Relaxed structures from a DFT study of these cases:
- an O vacancy near the interface of amorphous Al2O3 on amorphous InGa3Zn2O8
- an O vacancy with added 2 H near the interface of amorphous Al2O3 on amorphous InGa3Zn2O8

They can include metastable forms and reference structures, such as a clean host or a free molecule. Learned potentials proposed many of the starting structures, and made any amorphous part.

A periodic cell (Al52Ga30H2In10O157Zn20, charge +2), relaxed in r2SCAN:
271
Lattice="11 0 0 0 11 0 0 0 25.3497" pbc="T T T"
Ga 8.353 3.899 0.234
O 7.866 9.382 0.223
O 0.278 9.905 0.29
In 2.506 3.898 0.44
Zn 7.557 0.337 0.716
Zn 3.611 0.667 0.686
O 5.592 7.179 0.702
Ga 9.579 9.09 0.932
Ga 5.531 5.223 0.965
Ga 3.432 7.33 1.008
O 8.938 5.459 1.15
O 5.791 3.19 1.214
O 3.674 5.459 1.173
In 10.971 6.188 1.246
O 1.509 7.72 1.202
O 8.959 2.814 1.623
O 2.987 2.281 1.67
Zn 10.901 2.874 1.69
O 3.281 10.099 1.734
O 0.359 0.996 1.771
Zn 1.434 9.684 1.908
O 8.966 10.554 2.142
O 6.246 0.339 2.169
O 0.774 4.461 2.314
O 9.844 7.789 2.326
Ga 5.999 2.078 2.622
O 5.991 5.492 2.804
Zn 8.284 6.391 2.754
O 3.925 7.812 2.781
Ga 10.276 0.381 3.144
O 7.237 7.986 3.093
Zn 8.638 3.655 3.283
Ga 5.608 7.264 3.337
Ga 2.778 1.992 3.443
Ga 3.842 9.859 3.452
In 7.261 10 3.452
O 0.343 9.82 3.595
O 4.603 2.525 3.862
Zn 4.732 4.558 3.883
O 0.917 6.713 3.874
O 7.227 2.426 3.963
Ga 10.673 8.061 3.965
O 2.84 0.333 4.14
Ga 1.231 4.812 4.068
O 9.954 1.83 4.284
O 8.688 5.225 4.304
Zn 2.767 7.128 4.296
O 5.402 9.781 4.413
O 1.709 2.936 4.564
O 3.075 5.203 4.676
O 2.937 8.893 5.032
O 8.581 10.662 4.96
Zn 1.572 10.302 5.097
Ga 8.263 1.505 5.229
O 5.163 7.208 5.165
Ga 5.431 2.43 5.559
O 5.846 4.238 5.626
O 10.025 7.997 5.66
Zn 10.661 2.896 5.808
O 0.476 4.685 5.816
Ga 4.61 8.838 5.962
O 6.616 1.175 6.19
In 7.762 4.974 6.19
Zn 4.756 5.837 6.388
O 8.717 2.862 6.512
In 2.391 3.84 6.501
Zn 10.685 6.288 6.606
O 3.973 2.38 6.729
In 9.037 9.533 6.686
O 0.555 10.296 6.689
O 4.498 10.424 7.016
O 7.014 9.117 7.212
O 0.876 2.404 7.388
Ga 6.284 10.789 7.405
O 9.108 5.74 7.505
O 1.262 7.029 7.485
Zn 1.603 0.609 7.582
O 3.594 5.044 7.727
O 6.269 5.959 7.654
O 4.179 7.999 7.749
Ga 0.796 8.736 7.739
O 8.704 0.223 8.085
Ga 4.381 1.851 8.436
In 7.921 2.206 8.455
O 10.057 8.892 8.485
Zn 2.833 6.683 8.632
Ga 3.814 9.713 8.663
O 6.046 1.109 8.755
In 6.128 7.773 8.755
O 3.048 0.698 8.879
Ga 5.367 4.781 8.911
O 2.001 9.405 8.917
Ga 0.22 2.642 9.123
O 7.04 3.963 9.173
Zn 8.729 5.091 9.266
O 9.538 3.178 9.558
O 4.399 3.239 9.652
O 1.428 3.886 9.74
O 5.404 9.616 9.664
O 0.097 0.854 9.785
Ga 9.475 10.887 9.771
O 4.766 6.246 9.915
Ga 9.486 7.872 9.899
O 7.728 7.362 10.036
O 10.118 6.216 10.259
Zn 1.736 10.933 10.259
Zn 6.232 0.146 10.595
O 8.127 0.941 10.622
Ga 2.891 3.226 10.668
O 2.162 6.801 10.689
O 9.797 9.441 11.001
In 0.681 5.296 11.201
O 2.813 9.783 11.326
O 2.311 1.675 11.474
Ga 4.044 6.159 11.605
In 9.013 2.597 11.659
Zn 7.651 6.411 11.732
Ga 2.114 8.245 11.887
O 3.083 4.552 11.974
O 5.179 0.87 12.061
O 10.98 3.389 12.148
O 8.444 4.687 12.098
O 5.799 6.052 12.415
Zn 3.465 0.168 12.457
Ga 0.884 1.595 12.713
Ga 9.873 9.093 12.825
O 3.498 7.455 12.883
O 10.078 1.129 13.019
O 8.429 7.876 12.974
O 0.581 8.277 13.034
H 5.724 6.575 13.222
Ga 5.856 1.974 13.309
H 4.948 3.333 13.271
O 0.551 5.633 13.316
O 7.552 2.6 13.39
O 1.757 0.081 13.492
Zn 3.346 3.623 13.639
Al 8.124 4.256 13.748
Al 0.214 4.035 13.918
O 6.767 10.296 13.866
O 1.523 2.775 14.016
Ga 7.236 8.605 14.146
Al 0.62 7.032 14.343
O 9.727 9.908 14.502
O 9.602 3.88 14.633
O 7.505 5.592 14.738
Al 3.728 7.509 14.655
Ga 9.652 0.786 14.795
O 5.77 7.621 14.923
O 4.185 5.739 15.01
O 3.361 9.298 15.045
O 5.529 1.518 15.135
Al 2.007 10.509 15.107
O 2.09 6.871 15.254
Al 6.527 0.061 15.394
O 10.264 7.263 15.463
O 3.286 3.471 15.624
Al 5.862 5.788 15.562
O 0.881 4.316 15.804
Al 1.578 2.528 15.878
Al 2.592 5.213 15.868
Al 8.645 6.521 15.877
O 8.106 8.304 15.942
O 8.171 0.467 15.96
O 2.406 0.961 16.037
O 10.698 1.887 15.971
Al 10.025 8.981 16.06
O 0.727 9.699 16.058
Al 4.802 2.76 16.226
Al 9.874 3.54 16.433
O 5.893 4.149 16.405
O 5.766 9.869 16.437
Al 4.103 9.429 16.654
Al 6.396 8.206 16.827
O 9.043 5.144 16.917
O 8.179 2.862 17.02
O 6.831 6.398 17.071
O 4.341 7.747 17.116
Al 7.383 4.399 17.371
Al 8.078 1.226 17.58
O 2.71 5.379 17.611
O 4.428 1.987 17.712
O 3.005 10.218 17.655
O 1.689 2.612 17.789
Al 1.274 9.659 17.779
Al 2.813 1.043 17.953
O 10.265 9.123 18.045
O 10.439 3.478 18.204
Al 3.055 7.045 18.176
O 1.545 7.981 18.197
O 6.628 0.591 18.325
Al 1.364 4.377 18.389
O 9.5 0.824 18.52
O 0.244 5.735 18.54
O 6.94 8.539 18.47
O 1.028 0.243 18.575
Al 0.057 1.826 18.552
Al 9.59 5.067 18.945
Al 10.904 7.429 18.931
Al 7.376 6.846 18.965
O 9.127 6.888 18.995
O 7.603 4.834 19.067
Al 5.253 1.56 19.258
Al 6.479 10.056 19.449
Al 9.576 10.245 19.358
O 3.515 0.936 19.694
O 4.823 9.361 19.671
O 3.575 6.822 19.815
O 6.099 2.924 20.133
O 2 4.277 20.098
O 6.062 6.456 20.087
O 8.089 10.081 20.229
O 0.603 1.921 20.254
Al 1.105 0.17 20.492
O 5.855 0.476 20.637
Al 6.233 4.713 20.555
O 0.308 7.497 20.649
O 2.196 9.743 20.571
O 9.888 4.74 20.665
Al 5.021 7.849 20.676
Al 3.87 10.455 20.706
O 10.57 10.321 20.769
Al 3.054 5.523 20.867
Al 1.41 3.052 21.275
O 4.476 4.6 21.39
Al 6.696 1.83 21.512
Al 0.147 5.847 21.559
Al 1.831 8.171 21.551
O 6.384 8.62 21.581
O 3.695 8.252 21.901
Al 7.732 9.603 21.915
O 8.372 2.369 21.975
O 7.289 4.9 22.034
O 1.903 6.278 21.958
Al 8.979 4.241 22.154
O 1.125 0.416 22.277
O 2.783 2.47 22.273
O 0.492 4.006 22.401
O 4.021 10.954 22.488
Al 10.736 10.195 22.609
Al 4.23 3.407 22.685
O 9.213 9.072 22.729
O 9.861 6.052 22.764
O 7.216 0.132 22.856
O 5.724 2.479 22.851
O 0.919 8.841 23.042
Al 2.589 0.841 23.066
O 5.086 6.408 23.367
Al 8.564 1.402 23.481
Al 6.657 5.778 23.454
Al 4.291 7.923 23.506
Al 5.481 10.821 23.536
Al 9.324 7.486 23.564
O 10.054 0.496 23.878
O 9.326 3.771 23.95
O 7.654 7.125 24.05
Al 0.091 3.977 24.088
O 5.473 9.154 24.14
O 4.11 3.506 24.439
O 2.959 8.017 24.649
O 2.163 0.556 24.712
Al 5.766 2.614 24.78
O 6.685 4.584 24.827
Al 1.133 8.394 24.794
O 5.18 0.882 24.905
O 7.593 1.935 24.876
O 0.972 5.182 24.999
O 10.346 7.709 24.996
O 0.566 2.605 25.093
Al 6.653 8.206 25.082
Al 0.459 0.76 25.25

A periodic cell (Al52Ga30H2In10O157Zn20, charge +1, net moment 1 μB), relaxed in r2SCAN:
271
Lattice="11 0 0 0 11 0 0 0 25.3497" pbc="T T T"
Ga 8.366 3.923 0.233
O 7.883 9.398 0.21
O 0.292 9.917 0.286
In 2.512 3.91 0.447
Zn 7.59 0.36 0.725
Zn 3.623 0.673 0.694
O 5.593 7.185 0.672
Ga 9.592 9.104 0.93
Ga 5.537 5.233 0.967
Ga 3.445 7.346 1.007
O 8.952 5.484 1.132
O 5.797 3.204 1.211
O 3.681 5.473 1.163
In 10.989 6.202 1.25
O 1.522 7.736 1.195
O 8.973 2.833 1.609
O 2.996 2.288 1.667
Zn 10.913 2.88 1.701
O 3.292 10.096 1.724
O 0.363 1.001 1.778
Zn 1.439 9.701 1.918
O 8.982 10.572 2.128
O 6.258 0.357 2.155
O 0.798 4.47 2.299
O 9.856 7.804 2.32
Ga 6.006 2.093 2.624
Zn 8.293 6.4 2.749
O 5.998 5.508 2.799
O 3.94 7.817 2.779
O 7.243 8.005 3.049
Ga 10.277 0.39 3.167
Zn 8.67 3.647 3.294
Ga 5.623 7.28 3.347
Ga 2.787 2.005 3.445
Ga 3.849 9.864 3.449
In 7.273 10.018 3.443
O 0.353 9.829 3.602
O 0.932 6.728 3.845
O 7.242 2.442 3.95
O 4.611 2.534 3.862
Zn 4.748 4.572 3.896
Ga 10.681 8.068 3.966
O 2.839 0.338 4.124
Ga 1.245 4.827 4.061
O 9.95 1.872 4.27
O 8.695 5.239 4.291
Zn 2.777 7.145 4.304
O 5.418 9.786 4.393
O 1.717 2.958 4.553
O 3.084 5.225 4.674
O 8.617 10.683 4.931
O 2.968 8.907 5.033
Zn 1.592 10.306 5.114
Ga 8.257 1.52 5.234
O 5.199 7.219 5.17
Ga 5.418 2.434 5.575
O 5.842 4.245 5.627
O 10.013 7.988 5.65
Zn 10.645 2.925 5.812
O 0.471 4.71 5.799
Ga 4.657 8.861 5.966
O 6.608 1.168 6.165
In 7.764 4.992 6.18
Zn 4.759 5.858 6.396
O 8.701 2.883 6.516
In 2.383 3.863 6.508
Zn 10.677 6.295 6.621
O 3.956 2.394 6.731
In 9.023 9.53 6.67
O 0.55 10.294 6.692
O 4.525 10.449 7.012
O 6.99 9.106 7.168
O 0.862 2.434 7.374
Ga 6.32 10.807 7.434
O 9.099 5.748 7.518
O 1.247 7.036 7.505
Zn 1.572 0.635 7.581
O 3.595 5.066 7.732
O 6.272 5.96 7.667
O 4.186 8.014 7.733
Ga 0.783 8.746 7.761
O 8.618 0.219 8.069
Ga 4.36 1.863 8.44
In 7.901 2.249 8.476
O 10.034 8.923 8.501
Zn 2.834 6.71 8.645
Ga 3.814 9.734 8.641
O 6.033 1.147 8.758
In 6.129 7.788 8.753
O 3.031 0.695 8.873
Ga 5.344 4.802 8.92
O 2.011 9.381 8.932
Ga 0.2 2.658 9.11
O 7.013 3.994 9.264
Zn 8.697 5.117 9.283
O 9.526 3.202 9.57
O 5.409 9.641 9.643
O 0.084 0.85 9.728
O 4.373 3.253 9.663
O 1.406 3.9 9.744
Ga 9.456 10.882 9.742
O 4.73 6.284 9.915
Ga 9.467 7.898 9.925
O 7.7 7.404 10.083
Zn 1.712 10.92 10.249
O 10.077 6.233 10.293
Zn 6.239 0.155 10.587
O 8.126 0.948 10.623
Ga 2.859 3.229 10.671
O 2.142 6.796 10.715
O 9.809 9.459 11.021
In 0.654 5.309 11.206
O 2.8 9.794 11.336
O 2.294 1.67 11.475
Ga 4.048 6.14 11.622
In 9.013 2.598 11.662
Zn 7.672 6.454 11.788
Ga 2.129 8.245 11.892
O 3.069 4.541 11.991
O 5.187 0.857 12.07
O 8.416 4.686 12.124
H 6.011 4.856 12.055
O 10.978 3.398 12.166
O 5.805 5.743 12.382
Zn 3.461 0.178 12.451
Ga 0.882 1.592 12.726
Ga 9.894 9.114 12.84
O 3.571 7.474 12.857
O 10.078 1.137 13.044
O 8.44 7.89 13
O 0.605 8.291 13.062
Ga 5.878 1.923 13.337
H 4.947 3.279 13.309
O 0.537 5.644 13.335
O 7.552 2.603 13.422
O 1.766 0.089 13.511
Zn 3.352 3.611 13.644
Al 8.154 4.247 13.78
Al 0.228 4.039 13.926
O 6.777 10.301 13.899
O 1.526 2.773 14.031
Ga 7.227 8.599 14.159
Al 0.636 7.042 14.359
O 9.744 9.919 14.524
Al 3.778 7.503 14.627
O 9.626 3.86 14.655
O 7.562 5.611 14.742
Ga 9.67 0.794 14.82
O 4.2 5.738 15.003
O 5.783 7.637 14.97
O 3.382 9.293 15.051
Al 2.028 10.508 15.117
O 5.542 1.502 15.165
O 2.123 6.878 15.24
Al 6.546 0.054 15.434
Al 5.894 5.797 15.481
O 10.29 7.274 15.492
O 3.3 3.474 15.632
O 0.902 4.323 15.823
Al 1.597 2.535 15.889
Al 2.62 5.223 15.868
Al 8.67 6.538 15.898
O 8.189 0.477 15.987
O 2.426 0.966 16.048
O 10.718 1.887 16.013
O 8.122 8.313 15.961
Al 10.039 8.991 16.074
O 0.747 9.704 16.073
Al 4.823 2.771 16.226
O 5.925 4.156 16.355
Al 9.895 3.547 16.451
O 5.778 9.869 16.47
Al 4.115 9.421 16.662
Al 6.392 8.19 16.834
O 9.072 5.154 16.931
O 8.193 2.882 17.04
O 6.853 6.386 17.069
O 4.362 7.752 17.151
Al 7.39 4.431 17.357
Al 8.093 1.247 17.597
O 2.725 5.388 17.616
O 4.448 2.01 17.721
O 3.023 10.224 17.661
O 1.711 2.617 17.799
Al 1.294 9.665 17.789
Al 2.835 1.052 17.953
O 10.28 9.132 18.059
O 10.464 3.489 18.218
Al 3.071 7.049 18.186
O 1.562 7.987 18.207
O 6.643 0.6 18.332
Al 1.375 4.386 18.385
O 9.514 0.838 18.535
Al 0.077 1.831 18.547
O 0.259 5.747 18.547
O 6.949 8.533 18.477
O 1.043 0.248 18.581
Al 9.603 5.075 18.945
Al 10.916 7.439 18.937
Al 7.388 6.845 18.968
O 9.139 6.895 19.004
O 7.611 4.84 19.066
Al 5.27 1.567 19.262
Al 6.491 10.055 19.447
Al 9.59 10.255 19.364
O 3.533 0.942 19.694
O 4.835 9.365 19.677
O 3.585 6.828 19.828
O 6.117 2.926 20.138
O 2.008 4.287 20.1
O 6.072 6.459 20.091
O 8.1 10.087 20.229
O 0.616 1.928 20.255
Al 1.116 0.18 20.496
O 5.867 0.479 20.639
Al 6.247 4.716 20.554
O 2.206 9.753 20.571
O 9.899 4.748 20.666
O 0.32 7.507 20.656
Al 5.034 7.853 20.682
Al 3.883 10.46 20.709
O 10.581 10.332 20.776
Al 3.064 5.528 20.873
Al 1.421 3.061 21.275
O 4.485 4.598 21.384
Al 6.709 1.83 21.517
Al 0.159 5.855 21.563
Al 1.844 8.181 21.555
O 6.401 8.626 21.58
O 3.706 8.273 21.903
Al 7.744 9.614 21.916
O 8.385 2.377 21.972
O 7.301 4.908 22.033
O 1.915 6.287 21.963
Al 8.989 4.249 22.153
O 1.137 0.427 22.279
O 2.793 2.478 22.272
O 0.503 4.014 22.401
O 4.032 10.965 22.488
Al 10.748 10.207 22.615
Al 4.241 3.413 22.685
O 9.224 9.083 22.729
O 9.87 6.062 22.764
O 7.227 0.146 22.851
O 5.735 2.486 22.85
O 0.932 8.854 23.042
Al 2.6 0.852 23.071
O 5.097 6.421 23.33
Al 8.579 1.42 23.484
Al 6.666 5.791 23.45
Al 4.306 7.935 23.506
Al 5.492 10.836 23.538
Al 9.335 7.496 23.566
O 10.065 0.508 23.878
O 9.337 3.774 23.944
O 7.664 7.138 24.045
Al 0.102 3.984 24.09
O 5.488 9.168 24.135
O 4.119 3.52 24.436
O 2.973 8.028 24.643
O 2.174 0.566 24.715
Al 5.774 2.626 24.782
O 6.694 4.597 24.822
Al 1.147 8.407 24.795
O 5.18 0.897 24.9
O 7.599 1.946 24.872
O 0.981 5.194 24.993
O 10.361 7.723 24.991
O 0.576 2.613 25.094
Al 6.669 8.221 25.082
Al 0.471 0.77 25.26

A periodic cell (Al52Ga30H2In10O157Zn20, charge +1, net moment 1 μB), relaxed in r2SCAN:
271
Lattice="11 0 0 0 11 0 0 0 25.3497" pbc="T T T"
Ga 8.36 3.923 0.233
O 7.878 9.399 0.208
O 0.286 9.916 0.282
In 2.505 3.909 0.45
Zn 7.584 0.359 0.728
Zn 3.618 0.673 0.693
O 5.584 7.185 0.665
Ga 9.587 9.103 0.929
Ga 5.531 5.233 0.968
Ga 3.442 7.347 1.005
O 8.95 5.482 1.133
O 5.792 3.204 1.211
O 3.676 5.473 1.163
O 1.519 7.736 1.194
In 10.988 6.201 1.258
O 8.969 2.831 1.608
O 2.993 2.285 1.667
Zn 10.908 2.875 1.701
O 3.292 10.089 1.717
O 0.36 0.997 1.774
Zn 1.437 9.704 1.911
O 8.976 10.57 2.128
O 6.253 0.353 2.161
O 0.8 4.461 2.298
O 9.85 7.805 2.318
Ga 6.005 2.092 2.623
Zn 8.288 6.401 2.748
O 5.994 5.509 2.798
O 3.937 7.814 2.779
O 7.236 8.005 3.046
Ga 10.273 0.388 3.164
Zn 8.671 3.652 3.291
Ga 2.788 2.002 3.445
Ga 5.619 7.279 3.354
Ga 3.85 9.855 3.442
In 7.271 10.015 3.452
O 0.351 9.828 3.594
O 0.919 6.716 3.835
O 7.244 2.444 3.944
O 4.61 2.533 3.861
Zn 4.747 4.571 3.898
Ga 10.678 8.067 3.963
O 2.847 0.332 4.118
Ga 1.242 4.814 4.061
O 9.955 1.873 4.265
O 8.692 5.242 4.29
Zn 2.765 7.134 4.295
O 5.413 9.771 4.398
O 1.719 2.947 4.559
O 3.079 5.219 4.669
O 8.623 10.683 4.931
O 2.955 8.895 5.025
Zn 1.589 10.304 5.1
Ga 8.26 1.521 5.223
O 5.191 7.209 5.174
Ga 5.415 2.432 5.573
O 5.844 4.239 5.628
O 10.026 8.003 5.651
Zn 10.65 2.915 5.823
O 0.473 4.703 5.801
Ga 4.63 8.844 5.965
O 6.606 1.157 6.146
In 7.769 4.986 6.183
Zn 4.766 5.846 6.405
O 8.703 2.877 6.508
In 2.385 3.863 6.514
Zn 10.691 6.304 6.611
O 3.954 2.378 6.732
In 9.048 9.55 6.684
O 0.582 10.306 6.697
O 4.506 10.433 7.011
O 7.016 9.123 7.187
O 0.873 2.425 7.385
Ga 6.297 10.801 7.405
Zn 1.639 0.645 7.546
O 9.117 5.747 7.503
O 1.276 7.041 7.476
O 3.602 5.057 7.738
O 6.285 5.958 7.662
O 4.198 8.004 7.742
Ga 0.81 8.748 7.752
O 8.698 0.235 8.082
Ga 4.38 1.862 8.443
In 7.929 2.231 8.472
O 10.067 8.905 8.489
Zn 2.842 6.699 8.637
O 6.052 1.129 8.742
Ga 3.826 9.72 8.66
In 6.147 7.785 8.752
O 3.052 0.694 8.884
Ga 5.385 4.791 8.932
O 2.024 9.375 8.944
Ga 0.229 2.646 9.13
O 7.053 3.983 9.229
Zn 8.74 5.107 9.267
O 9.551 3.199 9.566
O 4.408 3.247 9.662
O 1.438 3.896 9.746
O 5.417 9.63 9.658
O 0.099 0.868 9.814
Ga 9.475 10.897 9.773
O 4.777 6.262 9.925
Ga 9.497 7.89 9.911
O 7.736 7.382 10.049
Zn 1.729 10.919 10.249
O 10.123 6.229 10.271
Zn 6.242 0.158 10.591
O 8.126 0.956 10.627
Ga 2.898 3.237 10.674
O 2.177 6.807 10.708
O 9.812 9.453 11.016
In 0.687 5.306 11.204
O 2.817 9.798 11.343
O 2.326 1.691 11.496
Ga 4.05 6.171 11.613
In 9.012 2.615 11.657
Zn 7.66 6.413 11.73
Ga 2.122 8.257 11.898
O 3.097 4.559 11.988
O 5.192 0.882 12.069
O 8.458 4.701 12.126
O 10.986 3.398 12.158
O 5.807 6.058 12.431
Zn 3.468 0.191 12.455
Ga 0.881 1.598 12.711
Ga 9.885 9.101 12.836
O 3.509 7.465 12.901
O 10.074 1.148 13.041
O 8.445 7.873 12.997
O 0.596 8.288 13.06
H 5.732 6.593 13.228
Ga 5.861 1.988 13.316
H 4.952 3.346 13.314
O 0.565 5.638 13.334
O 7.554 2.611 13.421
O 1.758 0.093 13.505
Zn 3.336 3.607 13.636
Al 8.13 4.263 13.767
Al 0.213 4.038 13.915
O 6.769 10.297 13.88
O 1.515 2.776 14.033
Ga 7.247 8.609 14.153
Al 0.631 7.037 14.355
O 9.732 9.917 14.52
O 9.611 3.892 14.652
Al 3.732 7.515 14.669
Ga 9.655 0.796 14.809
O 7.513 5.596 14.763
O 5.782 7.63 14.947
O 4.193 5.751 15.033
O 5.529 1.521 15.147
O 3.365 9.304 15.063
Al 2.011 10.515 15.113
O 2.096 6.876 15.273
Al 6.529 0.068 15.403
O 10.278 7.269 15.48
O 3.288 3.476 15.631
Al 5.868 5.796 15.576
O 0.884 4.319 15.835
Al 1.58 2.533 15.889
Al 2.6 5.216 15.878
Al 8.661 6.528 15.882
O 8.171 0.478 15.973
O 10.702 1.893 16.002
O 8.117 8.306 15.96
O 2.41 0.966 16.05
Al 10.034 8.988 16.069
O 0.736 9.704 16.072
Al 4.805 2.767 16.231
Al 9.89 3.555 16.445
O 5.897 4.154 16.418
O 5.772 9.878 16.453
Al 4.109 9.437 16.668
Al 6.404 8.213 16.834
O 9.052 5.158 16.936
O 8.19 2.876 17.035
O 6.829 6.402 17.093
O 4.345 7.757 17.132
Al 7.389 4.41 17.379
Al 8.081 1.238 17.588
O 2.716 5.385 17.623
O 4.432 1.995 17.72
O 3.012 10.227 17.67
O 1.697 2.617 17.801
Al 1.283 9.667 17.789
Al 2.819 1.052 17.959
O 10.271 9.131 18.058
O 10.451 3.493 18.218
Al 3.058 7.051 18.183
O 1.551 7.99 18.209
O 6.633 0.6 18.335
Al 1.36 4.386 18.387
O 9.504 0.836 18.527
O 0.247 5.75 18.545
O 6.946 8.547 18.48
O 1.03 0.25 18.582
Al 0.062 1.834 18.55
Al 10.906 7.442 18.94
Al 9.594 5.08 18.952
Al 7.378 6.854 18.971
O 9.128 6.899 19.013
O 7.609 4.839 19.078
Al 5.257 1.565 19.263
Al 9.583 10.258 19.363
Al 6.483 10.06 19.461
O 3.518 0.944 19.702
O 4.823 9.368 19.672
O 3.579 6.831 19.823
O 6.106 2.928 20.136
O 1.997 4.29 20.101
O 6.064 6.462 20.091
O 8.097 10.099 20.233
O 0.604 1.93 20.257
Al 1.109 0.182 20.496
O 5.856 0.481 20.643
Al 6.238 4.717 20.556
O 2.195 9.752 20.57
O 9.896 4.747 20.67
O 0.313 7.505 20.658
Al 5.024 7.856 20.679
Al 3.87 10.458 20.711
O 10.575 10.333 20.775
Al 3.057 5.529 20.869
Al 1.413 3.062 21.276
O 4.477 4.599 21.382
Al 6.702 1.833 21.516
Al 0.155 5.854 21.567
Al 1.835 8.182 21.555
O 6.395 8.638 21.565
O 3.7 8.278 21.9
Al 7.74 9.618 21.918
O 8.377 2.379 21.971
O 7.294 4.909 22.034
O 1.912 6.29 21.962
Al 8.982 4.251 22.154
O 1.131 0.428 22.279
O 2.786 2.479 22.273
O 0.501 4.019 22.405
O 4.024 10.966 22.489
Al 10.742 10.208 22.615
Al 4.233 3.415 22.685
O 9.219 9.083 22.73
O 5.728 2.489 22.85
O 9.863 6.062 22.766
O 7.221 0.148 22.852
O 0.925 8.854 23.041
Al 2.594 0.853 23.071
O 5.093 6.424 23.319
Al 8.572 1.422 23.485
Al 6.66 5.792 23.451
Al 4.3 7.936 23.503
Al 5.485 10.838 23.537
Al 9.33 7.496 23.568
O 10.058 0.509 23.876
O 9.332 3.773 23.944
O 7.657 7.139 24.042
Al 0.097 3.985 24.092
O 5.484 9.168 24.129
O 4.112 3.521 24.437
O 2.966 8.027 24.64
O 2.169 0.566 24.714
Al 5.768 2.626 24.782
O 6.688 4.599 24.822
Al 1.14 8.405 24.795
O 5.175 0.897 24.9
O 7.592 1.946 24.872
O 0.975 5.195 24.996
O 10.356 7.721 24.992
O 0.571 2.612 25.093
Al 6.662 8.223 25.08
Al 0.465 0.769 25.257
